Relaxed structures: InAs0.6875P0.3125/GaAs0.25Sb0.75 on InP(001)

Each layer is strained to the substrate's lattice, and an alloy is one quasirandom cell.

A superlattice of the two layers (As24Ga24In24P6Sb18), relaxed in r2SCAN:
96
Lattice="8.3226 0 0 0 8.3226 0 0 0 36.7971" pbc="T T T"
In 0.03 4.09 0.626
In 8.285 0.056 0.729
In 4.128 4.175 0.735
In 4.206 8.309 0.838
As 6.272 4.152 2.221
As 2.053 0.007 2.311
P 6.276 0.011 2.294
As 2.046 4.149 2.284
In 6.247 2.059 3.804
In 6.279 6.265 3.777
In 2.078 2.09 3.882
In 2.048 6.228 3.855
As 4.187 6.227 5.349
As 4.186 2.091 5.407
As 8.299 2.092 5.42
As 8.299 6.229 5.427
In 4.166 8.298 6.931
In 8.32 0.002 6.972
In 4.21 4.181 6.976
In 8.273 4.157 7.015
As 2.094 4.172 8.518
P 6.228 4.173 8.522
As 2.096 8.308 8.519
As 6.229 8.31 8.519
In 6.201 2.121 10.017
In 2.127 2.077 10.074
In 2.082 6.241 10.114
In 6.239 6.2 10.058
P 4.186 2.083 11.564
As 8.304 2.082 11.566
P 4.182 6.236 11.559
P 8.301 6.235 11.558
In 4.18 4.162 13.035
In 4.214 8.318 13.033
In 8.304 4.206 13.084
In 8.268 8.273 13.082
As 2.097 4.176 14.598
As 2.096 8.306 14.563
P 6.225 8.306 14.595
As 6.225 4.174 14.662
In 6.239 2.007 16.134
In 2.079 2.07 16.122
In 2.11 6.252 16.165
In 6.213 6.315 16.175
As 0.01 2.049 17.712
As 4.146 2.047 17.721
As 0.013 6.278 17.713
As 4.149 6.273 17.796
Ga 8.318 4.168 19.002
Ga 4.163 4.131 19.059
Ga 0.082 8.32 19.115
Ga 4.069 0.031 19.165
As 2.053 0.026 20.607
Sb 6.26 0.015 20.62
Sb 6.266 4.145 20.603
Sb 2.055 4.155 20.589
Ga 2.074 6.344 22.039
Ga 1.991 2.004 22.104
Ga 6.243 6.239 22.141
Ga 6.352 2.081 22.195
As 0.027 2.065 23.622
Sb 4.152 2.07 23.611
Sb 0.022 6.254 23.663
Sb 4.135 6.26 23.661
Ga 0.002 0.117 25.126
Ga 0.018 4.042 25.106
Ga 4.163 0.033 25.208
Ga 4.146 4.136 25.187
Sb 2.064 0.06 26.73
Sb 6.262 0.059 26.731
Sb 2.063 4.098 26.73
Sb 6.26 4.11 26.726
Ga 2.067 6.24 28.187
Ga 6.257 6.256 28.22
Ga 2.08 2.079 28.392
Ga 6.24 2.072 28.402
As 0.014 2.065 29.769
As 4.144 2.066 29.772
Sb 0.019 6.258 29.769
Sb 4.143 6.253 29.769
Ga 4.154 4.044 31.216
Ga 0.007 4.06 31.186
Ga 0.077 0.102 31.261
Ga 4.069 0.116 31.279
As 2.058 0.077 32.733
Sb 6.248 0.063 32.754
Sb 2.064 4.117 32.773
Sb 6.258 4.094 32.759
Ga 2.081 6.371 34.142
Ga 6.234 6.244 34.223
Ga 1.991 1.982 34.318
Ga 6.343 2.072 34.411
Sb 0.017 6.276 35.734
As 0.026 2.035 35.807
Sb 4.146 2.041 35.815
Sb 4.138 6.284 35.752
